Relaxed crystal structures

Fe2Al4Si5O18 (Cccm), relaxed in r2SCAN+U:
{"group": "Cccm", "cell": {"a": 9.861, "b": 17.274, "c": 9.303}, "sites": [["Fe", "8h", 0, 0.1632, 0.25], ["Al", "8k", 0.25, 0.25, 0.2497], ["Al", "8l", 0.193, 0.0498, 0], ["Si", "4a", 0, 0, 0.25], ["Si", "8l", 0.0793, 0.3097, 0], ["Si", "8l", 0.2334, 0.6346, 0], ["O", "8l", 0.0759, 0.6618, 0], ["O", "8l", 0.1867, 0.3784, 0], ["O", "8l", 0.2488, 0.5435, 0], ["O", "16m", 0.0851, 0.061, 0.1516], ["O", "16m", 0.1041, 0.2553, 0.1421], ["O", "16m", 0.1964, 0.1731, 0.3575]]}
